Relaxed structures: SnSr on amorphous ZrO2

The learned potential PET-MAD made the oxide and the electrode by melting and quenching. DFT then relaxed the atoms toward forces of 0.1 eV/Å.

A periodic stack of oxide and electrode (O84Sn15Sr14Zr42), relaxed in r2SCAN:
155
Lattice="10.5 0 0 0 10.5 0 0 0 24.4254" pbc="T T T"
Zr 3.741 2.545 0.081
Zr 1.379 6.262 0.423
Zr 9.787 9.447 0.687
O 8.363 7.772 0.813
Zr 10.432 2.514 0.882
Zr 7.2 1.216 1.039
O 3.75 0.509 1.174
O 5.612 2.872 1.23
O 0.801 4.372 1.175
O 0.562 0.517 1.418
O 8.36 2.976 1.455
O 0.467 7.889 1.519
O 5.375 8.575 1.593
Zr 7.066 4.557 1.775
O 5.238 5.786 1.817
O 8.116 10.018 1.84
O 2.984 2.838 2.061
O 2.447 6.143 2.345
Zr 7.249 8.175 2.374
O 2.825 8.843 2.445
Zr 2.246 0.244 2.537
O 7.968 6.093 2.784
Zr 4.185 7.306 2.801
O 6.331 1.125 2.984
O 0.264 2.665 3.061
Zr 4.727 2.582 3.234
Zr 1.69 4.23 3.172
Zr 1.258 7.699 3.507
O 6.354 3.96 3.686
O 0.328 5.811 3.663
O 0.831 9.703 3.894
O 5.821 7.573 3.982
O 3.365 1.08 4.055
O 9.009 0.799 4.245
O 3.584 4.131 4.207
O 8.299 8.373 4.171
Zr 9.042 6.293 4.482
O 3.006 7.45 4.588
Zr 7.052 0.821 4.877
Zr 10.016 2.522 5.019
O 8.952 4.335 5.134
O 1.224 3.646 5.246
O 5.453 2.173 5.282
O 10.459 7.673 5.424
Zr 9.892 9.764 5.38
O 5.555 9.974 5.352
Zr 6.795 4.043 5.629
Zr 6.638 8.176 5.737
Zr 3.968 0.677 5.977
O 7.489 6.253 5.956
O 7.877 2.311 6.13
Zr 3.159 4.079 6.201
O 7.942 9.814 6.263
O 0.01 0.976 6.356
O 2.714 9.729 6.549
Zr 3.18 7.755 6.628
O 5.17 4.537 6.687
O 2.377 5.845 6.735
O 3.021 2.197 6.865
O 5.108 7.636 6.952
Sr 0.103 6.035 7.671
Sr 8.156 0.909 8.234
Sr 1.695 0.757 8.396
Sr 5.502 5.931 8.69
Sn 5.017 0.617 9.403
Sn 9.987 8.863 9.445
Sn 2.344 7.546 9.537
Sn 2.353 4.532 9.931
Sn 8.137 6.983 10.405
Sn 5.216 3.142 10.737
Sn 10.157 0.759 11.045
Sn 4.216 8.893 11.091
Sr 9.555 3.992 11.553
Sr 7.193 9.948 12.162
Sr 2.685 1.223 12.306
Sr 5.32 6.139 12.388
Sr 0.947 8.057 12.49
Sn 2.328 4.64 12.84
Sn 8.521 6.897 13.335
Sn 4.913 3.114 13.737
Sn 9.911 0.875 14.064
Sn 3.72 8.984 14.231
Sn 0.388 3.586 14.677
Sn 6.311 7.916 15.143
Sr 7.699 4.449 15.295
Sr 3.502 5.722 15.645
Sr 6.387 1.019 15.987
Sr 2.369 1.256 16.03
Sr 9.235 8.714 16.149
O 6.768 3.186 17.326
O 8.727 5.297 17.619
O 2.201 5.886 17.706
O 5.003 5.449 17.771
O 0.208 7.639 17.755
O 5.578 10.469 17.991
O 3.658 2.022 18.228
Zr 0.251 5.57 18.197
Zr 6.921 6.467 18.151
O 7.618 8.342 18.197
O 1.739 0.271 18.271
O 8.15 1.213 18.302
O 0.197 3.337 18.555
Zr 8.452 3.203 18.673
Zr 5.188 3.526 18.704
O 3.064 8.545 18.95
Zr 3.635 6.431 19.043
Zr 0.931 9.026 18.957
Zr 3.868 10.466 19.038
Zr 7.266 10.16 19.153
O 7.021 4.662 19.434
O 9.522 9.659 19.361
Zr 1.92 2.587 19.464
O 5.576 7.215 19.528
O 3.194 4.224 19.566
O 0.18 5.69 20.12
O 5.999 2.315 20.183
O 5.47 9.986 20.521
O 2.843 0.965 20.598
O 8.811 3.165 20.726
O 3.363 6.69 21.012
O 0.817 8.546 20.96
O 7.826 0.342 21.254
O 1.567 3.275 21.354
Zr 6.621 4.151 21.439
Zr 5.537 7.924 21.443
Zr 9.36 9.373 21.357
O 7.662 8.096 21.456
Zr 3.34 4.606 21.741
O 10.468 0.63 21.797
Zr 5.653 1.213 21.953
Zr 10.308 4.878 22.025
O 8.276 5.423 21.961
O 4.614 3.08 22.243
O 5.426 5.701 22.18
Zr 8.921 1.885 22.321
O 3.981 8.881 22.321
Zr 2.16 7.836 22.427
Zr 1.91 0.855 22.492
O 1.705 5.699 22.675
O 7.037 2.499 22.814
O 3.938 0.858 23.121
O 9.958 3.303 23.331
Zr 8.149 6.984 23.334
O 9.501 8.761 23.268
O 5.974 7.838 23.518
O 1.778 9.64 23.471
O 10.036 6.199 23.628
O 6.159 0.198 24.026
O 1.765 2.14 24.057
O 3.601 4.574 24.066
Zr 4.988 6.086 24.217
O 9.026 0.975 24.311
Zr 4.436 9.508 24.307
O 7.032 5.452 24.405
O 3.302 7.352 24.402

A periodic stack of oxide and electrode (O84Sn15Sr14Zr42), relaxed in r2SCAN:
155
Lattice="10.5 0 0 0 10.5 0 0 0 24.8731" pbc="T T T"
Zr 2.499 3.584 0.107
O 6.195 9.724 0.385
Zr 7.445 0.994 0.513
O 3.334 1.587 0.463
Zr 7.072 5.862 0.592
Zr 9.582 3.342 0.699
O 0.884 4.489 1.129
O 3.128 6.533 1.281
Zr 1.937 8.511 1.342
O 0.191 7.211 1.356
Zr 9.099 8.728 1.474
O 0.21 2.003 1.634
O 8.783 5.08 1.666
O 7.939 2.665 1.759
O 5.76 1.195 2.071
O 3.412 3.548 2.089
O 0.379 9.698 2.052
O 3.338 10.039 2.13
O 6.026 5.065 2.209
O 8.408 0.088 2.366
Zr 3.858 1.588 2.5
O 7.839 7.578 2.512
Zr 3.99 5.388 2.735
Zr 0.14 5.641 2.711
Zr 10.375 0.875 3.172
Zr 7.574 4.126 3.317
O 2.296 7.959 3.304
O 1.991 5.309 3.674
Zr 4.039 9.072 3.83
O 6.019 9.388 3.773
Zr 7.013 0.709 3.922
O 1.772 1.979 3.9
O 4.737 6.949 3.94
O 9.566 4.403 3.987
O 6.315 2.794 4.146
O 10.344 6.95 4.3
O 4.178 0.742 4.421
O 8.899 1.664 4.46
Zr 7.209 7.782 4.463
O 4.117 4.312 4.736
O 7.266 5.651 4.708
O 8.252 9.497 4.78
O 0.467 10.269 4.968
Zr 2.031 3.653 5.13
Zr 1.78 7.096 5.147
Zr 2.284 0.522 5.521
O 2.995 9.093 5.559
Zr 9.402 5.521 5.837
Zr 5.024 6.021 5.877
O 6.609 1.144 6
Zr 5.274 2.724 5.97
O 0.902 5.117 5.97
O 5.911 7.779 6.15
Zr 9.719 9.081 6.13
O 0.662 2.288 6.324
O 3.258 2.423 6.349
O 8.56 7.353 6.253
Zr 9.225 1.954 6.526
O 3.214 6.448 6.486
O 8.55 3.837 6.617
O 0.778 7.925 6.676
O 5.725 4.425 6.915
O 8.99 0.005 7.289
Sr 6.495 9.758 7.495
Sr 2.41 7.908 8.362
Sr 2.017 2.131 8.499
Sr 7.396 4.739 8.737
Sn 0.248 5.064 9.252
Sn 5.237 2.208 9.636
Sn 9.564 2.37 9.986
Sn 5.578 7.628 10.164
Sn 3.979 10.206 10.154
Sr 3.43 5.013 10.711
Sn 0.027 7.408 10.999
Sr 7.534 10.158 11.368
Sn 7.261 3.045 11.682
Sr 0.983 10.424 11.905
Sn 4.627 8.884 12.71
Sr 10.333 4.325 12.94
Sr 4.483 1.864 13.029
Sn 2.114 7.317 13.079
Sr 6.147 5.942 13.207
Sn 8.944 7.735 13.454
Sn 3.108 4.746 14.036
Sn 1.397 1.696 14.602
Sn 10.145 9.827 15.125
Sn 0.628 7.047 15.518
Sr 3.163 9.405 15.847
Sn 4.436 6.229 16.253
Sr 7.836 6.829 16.77
Sr 9.159 1.915 16.974
Sr 2.59 3.489 17.006
O 7.966 9.109 17.693
O 4.556 10.101 17.805
O 1.218 5.087 18.073
Zr 10.049 9.002 18.175
O 1.716 8.872 18.279
O 8.95 3.786 18.548
Zr 2.493 6.717 18.503
O 9.878 0.472 18.745
O 5.906 3.155 18.692
O 9.386 6.974 18.739
Zr 6.314 9.644 18.715
Zr 10.261 5.139 19.41
Zr 3.146 9.939 19.382
O 3.768 7.882 19.607
O 3.284 5.131 19.73
O 6.577 7.899 19.733
O 7.196 0.623 19.776
O 3.15 1.692 19.813
Zr 4.404 3.479 19.957
Zr 7.39 3.622 19.984
O 1.157 6.736 20.317
O 9.75 8.977 20.384
O 4.976 9.885 20.455
Zr 9.127 0.445 20.65
O 8.514 5.315 20.64
O 5.904 4.784 20.792
Zr 8.37 7.314 20.776
O 0.629 4.181 21.11
O 2.09 9.987 21.087
O 8.545 2.447 21.211
Zr 5.031 7.772 21.306
O 5.815 2.512 21.365
O 0.241 1.214 21.652
Zr 2.32 5.508 21.668
Zr 5.987 0.562 21.831
Zr 2.328 1.57 21.786
O 3.419 3.511 21.882
Zr 0.963 8.278 21.898
O 7.762 10.046 22.119
O 6.891 7.305 22.165
O 2.946 7.554 22.21
O 4.538 5.931 22.416
O 9.64 7.324 22.385
Zr 10.018 3.01 22.516
O 3.855 0.796 22.72
Zr 5.437 4.102 22.825
O 5.312 9.193 22.866
O 1.411 2.627 23.475
Zr 7.18 8.65 23.746
O 6.095 1.332 23.844
O 9.808 4.547 23.809
O 2.031 5.487 23.798
O 6.973 4.533 24.018
O 0.984 8.318 24.033
O 8.919 2.073 24.149
Zr 0.046 6.462 24.066
Zr 3.738 6.78 24.169
O 4.251 4.426 24.49
Zr 4.425 10.494 24.561
O 5.733 7.104 24.691
O 8.616 9.86 24.737
O 8.455 7.274 24.784
O 3.389 8.764 24.754

A periodic stack of oxide and electrode (O84Sn15Sr14Zr42), relaxed in r2SCAN:
155
Lattice="10.5 0 0 0 10.5 0 0 0 24.2908" pbc="T T T"
Zr 7.458 2.357 0.229
Zr 3.791 4.277 0.175
Zr 7.36 9.589 0.207
O 5.576 5.454 0.272
O 9.2 3.724 0.41
O 1.589 8.431 0.454
O 8.581 0.777 0.839
O 0.728 1.243 0.945
O 9.392 8.93 0.926
O 2.791 5.849 1.019
O 5.932 0.445 1.192
O 3.238 0.136 1.431
O 7.888 5.994 1.644
Zr 5.769 6.991 1.584
O 1.183 3.639 1.744
O 0.115 6.149 1.743
O 4.409 8.427 1.785
O 7.159 3.289 1.979
O 7.024 8.636 2.123
Zr 2.387 1.953 2.204
O 3.918 3.539 2.162
Zr 2.081 9.072 2.314
Zr 9.909 0.36 2.463
Zr 9.046 7.569 2.497
Zr 9.105 4.348 2.61
Zr 1.846 5.312 2.837
Zr 5.165 9.979 2.969
Zr 5.594 2.728 3.134
O 1.438 0.405 3.286
O 2.163 7.275 3.283
O 0.08 8.843 3.304
O 9.767 2.374 3.367
O 5.594 6.366 3.437
O 4.091 1.241 3.479
O 6.57 1.024 3.731
O 0.19 4.736 4.099
O 3.445 9.31 4.136
O 2.156 2.655 4.3
O 8.947 10.438 4.28
O 7.945 4.456 4.377
O 8.335 7.613 4.511
O 2.827 5.369 4.736
O 5.428 3.639 4.805
O 6.038 9.247 4.858
Zr 2.553 0.529 5.122
Zr 6.189 7.212 5.071
Zr 0.219 2.894 5.187
Zr 9.293 5.905 5.215
Zr 2.617 7.497 5.224
Zr 7.354 0.204 5.385
Zr 10.265 9.254 5.423
O 0.386 7.2 5.681
O 0.47 0.938 5.835
Zr 3.411 3.678 5.823
O 1.785 9.276 6.037
O 4.426 7.202 6.115
Zr 7.007 3.922 6.228
O 3.638 1.613 6.359
O 7.214 6.085 6.429
O 9.309 3.798 6.459
O 7.142 1.871 6.554
O 1.597 3.709 6.661
O 8.731 9.628 6.741
O 4.934 4.054 7.175
Sr 9.113 1.506 8.068
Sr 4.903 1.897 8.443
Sr 4.649 6.088 8.398
Sr 0.402 4.608 8.539
Sr 7.914 8.006 8.516
Sn 7.575 4.707 9.619
Sn 4.63 9.044 10.037
Sr 1.251 9.398 10.014
Sn 7.144 0.154 10.251
Sn 0.97 2.148 10.847
Sn 2.211 6.422 10.809
Sn 3.554 3.937 11.024
Sn 9.587 6.615 11.004
Sn 8.38 2.639 11.401
Sr 5.967 6.49 12.163
Sr 4.73 1.224 12.403
Sn 3.265 8.643 12.689
Sr 8.599 9.727 12.958
Sn 1.27 0.396 13.178
Sr 0.871 4.294 13.295
Sn 7.515 3.745 13.996
Sn 4.412 4.118 13.987
Sn 8.888 6.437 13.991
Sn 5.09 9.55 14.893
Sr 1.139 8.365 15.614
Sn 7.705 8.739 15.965
Sr 2.631 1.695 16.185
Sr 6.839 1.545 16.349
Sr 5.974 5.951 16.522
O 1.442 6.532 17.225
O 2.199 9.976 17.42
O 4.588 1.337 17.634
O 4.061 4.436 17.672
O 4.216 7.531 17.752
Zr 4.281 9.59 17.75
O 6.802 3.57 17.94
O 10.069 8.638 17.887
Zr 3.101 6.016 18.325
O 0.761 1.781 18.376
O 9.586 4.952 18.609
Zr 0.115 6.807 18.721
Zr 4.929 2.885 18.847
Zr 0.666 10.114 18.792
O 6.846 6.469 19.05
Zr 7.871 8.726 18.971
O 5.893 9.551 19.021
Zr 0.265 3.372 19.448
Zr 7.721 4.507 19.378
O 1.444 5.209 19.611
O 1.506 8.161 19.639
O 8.931 10.377 19.634
O 9.229 7.457 20.139
O 3.378 10.342 20.133
O 5.931 1.601 20.192
O 3.417 2.948 20.191
O 3.926 5.899 20.2
O 8.938 2.913 20.286
O 5.999 4.257 20.426
O 0.808 0.14 20.739
Zr 5.767 6.734 20.762
O 7.013 8.581 20.99
Zr 5.415 10.11 21.033
Zr 2.453 1.314 21.259
O 1.182 3.073 21.26
O 4.394 8.273 21.286
Zr 9.008 0.986 21.395
Zr 2.574 4.784 21.401
Zr 2.298 8.616 21.463
O 7.378 6.121 21.84
Zr 5.765 2.852 21.917
O 4.349 1.274 22.096
Zr 8.802 7.791 22.09
O 2.34 6.691 22.266
O 7.325 1.369 22.442
O 4.218 4.241 22.45
O 0.416 8.29 22.495
O 8.811 9.75 22.778
O 2.394 10.29 22.831
O 10.315 1.477 22.86
O 7.275 3.782 22.994
O 5.66 9.849 23.181
O 9.605 6.239 23.302
O 1.658 4.581 23.386
Zr 7.746 5.511 23.871
O 7.263 7.637 23.902
Zr 1.058 6.63 23.986
Zr 0.295 9.989 23.953
Zr 4.326 0.649 24.083
O 5.379 2.511 24.116
Zr 0.57 2.958 24.104
O 2.787 2.374 24.271

A periodic stack of oxide and electrode (O84Sn15Sr14Zr42), relaxed in r2SCAN:
155
Lattice="10.5 0 0 0 10.5 0 0 0 25.1043" pbc="T T T"
Zr 10.295 7.34 0.016
Zr 6.632 8.784 0.068
Zr 6.059 1.885 0.229
O 7.921 3.236 0.25
O 5.314 4.037 0.184
Zr 7.133 5.423 0.167
O 7.503 0.159 0.257
Zr 3.3 10.124 0.423
Zr 3.569 5.39 0.549
O 1.768 6.232 0.855
O 9.705 1.476 1.096
O 7.652 7.399 1.274
O 1.92 0.948 1.405
O 10.291 3.955 1.485
O 9.841 9.262 1.477
O 4.442 1.225 1.558
O 2.634 3.982 1.734
O 5.226 9.149 1.712
O 2.559 8.948 1.88
O 10.084 6.688 2.004
O 4.552 6.224 2.104
O 7.224 4.758 2.153
O 6.777 1.889 2.252
Zr 8.49 3.011 2.273
Zr 0.96 5.269 2.514
Zr 0.268 0.339 2.552
Zr 3.008 2.226 2.728
Zr 8.786 7.936 3.018
Zr 5.874 0.197 3.056
Zr 3.771 8.001 3.079
O 7.657 9.679 3.367
Zr 5.818 5.239 3.515
O 9.35 1.547 3.614
O 2.135 6.712 3.721
O 4.358 3.732 3.815
O 9.327 4.151 3.842
O 1.419 1.597 3.873
O 4.22 1.126 4.144
O 7.207 6.81 4.082
O 10.243 9.466 4.158
O 1.53 4.213 4.362
O 5.093 9.127 4.362
O 9.79 6.901 4.689
O 4.669 6.449 4.84
Zr 10.463 2.83 4.94
O 6.708 1.138 4.958
O 6.722 4.14 5.017
Zr 8.467 0.149 5.147
Zr 1.214 8.107 5.104
Zr 5.197 2.614 5.39
Zr 2.975 5.299 5.366
Zr 8.531 5.419 5.385
Zr 6.22 7.794 5.808
Zr 3.833 10.064 5.805
O 9.607 1.453 6.199
O 7.742 9.1 6.214
O 9.701 4.177 6.391
O 2.024 6.683 6.412
O 2.031 9.442 6.405
O 3.997 3.974 6.486
O 4.357 1.297 6.752
O 7.397 6.448 6.785
O 4.741 8.625 6.932
Sr 9.324 2.746 8.319
Sr 8.732 7.843 8.329
Sr 2.757 8.014 8.416
Sr 3.469 2.634 8.562
Sn 1.04 4.956 9.754
Sn 10.133 10.415 9.836
Sn 7.493 9.48 10.898
Sn 1.029 2.197 11.04
Sn 4.847 0.342 11.088
Sn 2.898 6.439 11.4
Sr 1.684 9.437 12.287
Sr 4.088 3.576 12.543
Sr 8.374 1.53 12.849
Sr 5.611 7.691 12.99
Sr 0.052 5.205 13.088
Sn 8.831 8.742 13.46
Sn 7.347 4.586 13.823
Sn 1.21 1.871 13.97
Sn 4.023 0.597 14.101
Sn 2.991 6.405 14.543
Sn 5.962 2.421 15.343
Sn 8.374 6.806 15.668
Sn 7.371 10.266 15.795
Sr 0.218 9.652 16.003
Sn 0.821 6.113 16.38
Sr 8.988 3.101 16.632
Sr 5.474 5.513 16.604
Sr 2.743 3.003 16.666
Sr 4.311 9.007 16.819
O 7.192 2.155 18.448
O 4.97 7.188 18.377
O 0.292 10.144 18.387
O 0.07 3.148 18.567
O 4.371 3.881 18.563
O 7.051 5.376 18.651
O 5.082 10.329 18.769
O 2.562 1.534 18.918
Zr 7.033 0.226 19.033
O 2.674 8.633 18.955
Zr 0.286 5.353 19.248
O 9.69 6.978 19.226
Zr 6.339 3.662 19.347
Zr 0.356 1.414 19.511
Zr 3.26 6.773 19.59
Zr 6.649 7.08 19.629
Zr 0.519 8.482 19.601
Zr 3.38 10.323 19.924
O 2.258 4.957 20.034
O 7.54 8.918 19.976
O 8.958 1.006 20.156
Zr 3.265 3.112 20.155
O 7.82 3.748 20.828
O 5.093 6.59 20.88
O 1.542 9.966 20.925
O 6.428 0.731 21.018
O 5.186 3.435 20.994
O 1.198 2.312 21.124
O 3.66 1.342 21.354
O 10.43 5.193 21.361
O 7.744 6.811 21.485
O 4.188 9.274 21.538
O 10.231 8.447 21.595
O 2.696 7.16 21.66
Zr 8.033 1.838 21.799
Zr 8.308 8.762 22.004
O 3.029 3.768 22.118
Zr 8.523 5.071 22.246
Zr 1.7 5.374 22.355
Zr 5.022 0.369 22.608
Zr 1.733 8.81 22.724
O 8.69 0.175 22.797
Zr 4.699 7.45 22.811
O 9.075 3.181 22.938
Zr 2.06 2.024 22.959
Zr 4.95 3.817 23.035
O 6.286 8.911 22.973
O 6.4 2.028 23.237
O 6.711 4.891 23.231
O 2.668 0.11 23.521
O 0.929 6.851 23.508
O 3.777 5.571 23.585
O 0.328 1.419 23.931
O 4.019 2.223 23.921
O 1.25 3.906 23.855
O 3.403 8.329 24.083
O 8.651 8.429 24.142
O 9.043 5.632 24.371
O 0.636 9.173 24.421
O 5.779 6.924 24.62
O 5.165 10.476 24.614
Zr 10.056 3.152 24.71
Zr 9.49 10.442 24.716

A periodic stack of oxide and electrode (O84Sn15Sr14Zr42), relaxed in r2SCAN:
155
Lattice="10.5 0 0 0 10.5 0 0 0 24.9514" pbc="T T T"
Zr 7.655 2.843 0.225
Zr 2.369 7.552 0.174
Zr 9.961 10.128 0.244
Zr 10.119 4.988 0.398
O 0.71 8.637 0.417
O 8.473 6.268 0.469
O 6.232 9.639 0.599
O 3.613 0.703 0.757
O 3.617 3.544 0.889
O 1.297 6.006 0.937
O 1.002 3.468 1.044
O 6.239 4.226 1.223
O 3.87 6.146 1.237
O 0.959 0.858 1.277
O 8.816 1.184 1.254
O 6.165 1.665 1.26
O 3.309 8.708 1.532
O 8.887 3.801 1.748
O 6.327 7.016 1.7
O 8.691 9.083 1.79
Zr 7.122 0.023 2.144
Zr 2.488 4.756 2.113
Zr 2.584 0.006 2.447
Zr 10.33 2.272 2.433
Zr 7.647 5.541 2.495
Zr 4.629 7.608 2.703
Zr 5.427 2.968 2.778
O 9.83 5.912 2.928
O 3.859 1.432 3.349
Zr 9.682 8.023 3.383
O 5.968 9.305 3.367
O 1.007 3.778 3.491
O 0.845 9.263 3.503
O 2.768 6.531 3.626
O 1.332 1.264 3.698
O 3.846 4.05 3.683
O 6.706 4.23 3.722
O 6.452 1.397 3.807
O 7.874 7.061 3.861
O 9.241 1.64 4.056
O 3.415 9.381 4.075
O 5.248 6.979 4.537
Zr 0.239 5.164 4.807
O 8.902 9.262 4.824
Zr 4.869 0.234 4.874
Zr 2.495 2.588 4.855
O 0.284 7.124 5.072
Zr 2.067 8.203 5.118
Zr 6.893 8.332 5.147
Zr 0.142 0.339 5.199
Zr 3.927 5.569 5.295
Zr 7.751 1.513 5.551
O 2.076 4.506 5.69
O 4.061 1.779 5.939
O 6.659 10.345 5.887
O 9.305 4.545 5.986
O 1.135 1.897 6.127
O 1.031 9.438 6.298
O 3.133 7.076 6.359
O 7.017 2.976 6.604
O 9.264 0.831 6.688
Zr 7.38 5.027 6.749
O 5.277 5.083 6.711
O 7.296 7.18 6.77
Sr 9.337 8.853 7.671
Sr 10.317 2.919 7.875
Sr 4.886 7.519 7.957
Sr 4.974 2.783 8.12
Sn 7.7 4.635 9.619
Sn 3.565 0.239 9.834
Sn 6.435 10.209 9.778
Sn 2.342 5.409 9.935
Sn 1.714 8.355 9.852
Sn 9.996 6.168 10.524
Sn 8.288 1.887 10.621
Sr 4.786 7.726 11.625
Sr 0.982 2.649 11.889
Sr 9.042 9.255 11.851
Sn 3.931 4.43 12.173
Sn 2.109 9.845 12.373
Sr 5.149 1.304 12.718
Sr 7.62 4.87 12.863
Sr 1.329 6.605 13.443
Sn 8.359 1.754 13.975
Sn 6.698 7.877 14.267
Sn 3.899 9.041 14.645
Sn 2.662 3.721 14.812
Sn 10.233 3.872 14.997
Sn 8.935 9.594 15.139
Sr 1.37 0.601 15.496
Sr 4.477 6.231 16.34
Sr 6.154 0.25 16.495
Sr 8.723 6.582 16.709
O 2.203 0.53 17.852
O 3.152 7.217 18.252
O 10.348 6.242 18.436
O 6.866 6.661 18.414
O 4.665 4.878 18.505
O 7.023 0.88 18.66
O 1.695 4.045 18.744
Zr 2.838 9.167 18.697
O 5.048 9.585 18.679
O 8.216 4.04 18.791
O 0.898 8.883 18.874
Zr 1.716 1.969 19.102
O 10.2 2.303 19.213
Zr 10.15 4.491 19.397
Zr 6.453 4.896 19.441
Zr 2.979 5.494 19.352
Zr 6.359 8.274 19.56
Zr 8.176 2.053 19.742
O 3.601 1.887 19.897
Zr 10.384 7.64 19.973
O 8.469 8.399 20.036
Zr 5.486 0.803 20.074
O 6.121 2.932 20.058
O 5.019 7.234 20.646
O 1.619 6.519 20.746
O 3.008 9.506 20.714
O 9.349 5.872 20.788
O 6.567 9.704 21.031
O 1.457 1.402 21.193
O 0.505 3.9 21.225
O 3.231 4.479 21.156
O 9.147 0.807 21.381
O 6.635 5.138 21.404
O 8.492 3.267 21.594
O 0.028 8.897 21.739
Zr 3.311 2.486 21.874
Zr 8.452 9.476 21.871
O 5.065 1.375 22.032
Zr 6.466 3.006 22.183
Zr 1.708 10.004 22.183
Zr 1.635 5.243 22.337
Zr 10.241 2.327 22.353
Zr 8.372 5.56 22.487
Zr 4.399 7.669 22.531
O 7.864 7.438 22.806
O 5.192 9.304 23.232
O 3.049 0.888 23.313
O 1.803 3.266 23.271
O 4.629 3.517 23.261
O 2.619 8.525 23.3
O 10.403 5.667 23.427
O 0.404 0.696 23.631
O 3.168 6.075 23.569
O 6.918 1.592 23.732
O 7.069 4.34 23.808
O 5.611 6.812 24
O 8.483 9.506 23.983
Zr 5.128 0.511 24.19
O 9.495 3.226 24.15
Zr 4.949 4.949 24.656
Zr 7.229 7.878 24.831
Zr 2.227 2.036 24.935

A periodic stack of oxide and electrode (O84Sn15Sr14Zr42), relaxed in r2SCAN:
155
Lattice="10.5 0 0 0 10.5 0 0 0 24.0851" pbc="T T T"
Zr 6.36 7.89 0.183
Zr 7.78 1.154 0.323
Zr 3.888 9.99 0.456
Zr 3.564 2.881 0.685
O 7.237 3.151 0.889
O 0.176 4.657 0.864
O 6.919 9.873 0.876
O 1.684 2.117 1.103
O 9.601 2.075 1.244
O 5.707 6.022 1.172
Zr 9.747 6.299 1.168
O 4.666 8.322 1.346
O 2.058 9.877 1.433
O 7.938 7.648 1.621
O 4.554 1.077 1.737
O 2.085 7.047 1.695
O 10.208 9.926 1.969
O 3.668 4.355 2.114
Zr 3.947 6.582 2.345
O 8.49 5.126 2.409
O 7.7 0.998 2.532
Zr 8.246 9.377 2.549
Zr 0.711 1.314 2.643
Zr 8.141 3.09 2.777
Zr 1.364 8.397 2.989
O 10.124 7.159 3.054
Zr 5.661 0.753 3.488
O 2.331 2.295 3.649
O 3.36 8.208 3.593
O 6.211 2.741 3.715
O 6.558 9.42 3.736
O 9.963 2.513 3.794
O 2.193 5.69 4.135
Zr 3.332 4.11 4.164
O 4.842 5.726 4.188
Zr 8.723 6.098 4.197
O 1.259 10.43 4.157
O 9.078 9.244 4.516
O 4.038 0.248 4.661
O 8.097 4.098 4.683
O 1.274 8.085 5.17
O 6.698 0.855 5.492
Zr 2.538 1.485 5.501
O 10.1 5.443 5.468
O 7.445 7.037 5.471
Zr 3.444 8.897 5.465
O 4.227 2.822 5.694
Zr 10.149 3.284 5.708
Zr 7.342 9.433 5.734
Zr 6.631 2.929 5.785
O 1.801 3.723 5.802
Zr 0.158 9.765 5.943
Zr 5.466 6.513 6.002
Zr 1.517 6.118 6.057
O 5.38 8.632 6.096
O 0.46 1.415 6.215
O 3.438 6.902 6.338
O 6.014 4.656 6.674
O 2.386 10.166 6.689
O 8.502 2.961 6.854
O 8.892 10.053 6.877
Sr 8.225 5.423 7.809
Sr 3.996 3.805 8.039
Sr 9.014 1.278 8.513
Sn 0.206 7.87 8.647
Sn 0.91 4.962 8.767
Sr 3.298 9.782 9.136
Sn 5.715 7.154 9.197
Sn 5.941 1.55 9.623
Sn 8.118 8.614 9.816
Sn 6.266 4.518 10.545
Sn 0.896 2.551 10.598
Sr 3.125 6.122 11.194
Sr 9.402 5.896 11.637
Sr 0.016 9.892 12.145
Sr 3.928 2.198 12.229
Sr 8.093 2.317 12.201
Sr 6.321 8.68 12.449
Sn 3.194 9.229 12.613
Sn 0.685 3.475 13.327
Sn 6.233 5.227 13.461
Sn 1.296 7.232 13.699
Sn 4.085 7.204 14.614
Sn 7.55 0.347 14.809
Sn 10.433 1.199 15.073
Sn 5.746 2.746 15.146
Sr 3.177 0.164 15.566
Sr 8.668 4.049 15.693
Sr 2.723 4.386 15.741
Sr 9.632 8.328 16.185
O 1.711 6.215 17.197
O 9.123 5.806 17.303
O 3.621 9.306 17.522
O 1.176 3.592 17.681
O 4.326 3.591 17.692
O 7.541 8.521 17.687
O 8.201 2.153 17.814
Zr 7.592 0.051 17.934
Zr 3.262 7.34 17.909
O 9.761 10.337 17.95
Zr 10.231 2.075 18.199
O 5.734 0.93 18.343
Zr 6.24 3.155 18.407
O 2.58 1.396 18.483
Zr 0.336 5.588 18.497
Zr 7.958 6.853 18.757
O 9.941 7.689 18.769
O 4.474 6.295 18.931
Zr 2.865 3.365 18.998
O 6.955 4.979 19.017
Zr 3.977 0.056 19.058
O 9.77 3.801 19.277
O 1.909 7.919 19.377
Zr 0.305 9.42 19.492
O 1.871 5.062 19.753
O 10.253 1.083 20.069
O 7.624 10.157 20.13
O 4.875 3.681 20.189
O 6.66 7.407 20.266
O 4.446 8.862 20.282
O 7.395 2.419 20.356
O 2.138 10.112 20.407
O 9.041 6.06 20.554
Zr 5.486 5.776 20.714
O 4.517 1.007 20.866
O 2.378 2.904 20.984
Zr 8.752 3.99 21.006
Zr 2.708 8.107 21.321
Zr 6.222 9.201 21.333
O 10.008 9.189 21.322
Zr 8.871 0.643 21.519
O 3.591 6.261 21.552
Zr 5.759 2.438 21.658
Zr 2.477 1.094 21.78
O 6.859 4.404 21.808
Zr 1.93 4.969 21.784
O 1.07 6.899 21.837
O 0.021 4.328 22.098
Zr 9.392 7.299 22.175
O 6.842 0.829 22.499
O 7.679 8.406 22.547
O 8.925 2.482 22.606
O 5.853 6.485 22.749
O 0.797 1.107 22.865
O 5.076 9.151 23.019
O 2.356 9.374 22.962
O 3.685 1.229 23.389
O 5.096 3.46 23.405
O 2.308 3.821 23.448
O 9.162 10.484 23.511
O 8.478 5.935 23.578
Zr 0.244 3.038 23.815
Zr 6.592 4.854 23.881
O 10.321 7.89 23.976
Zr 0.537 9.787 24.007
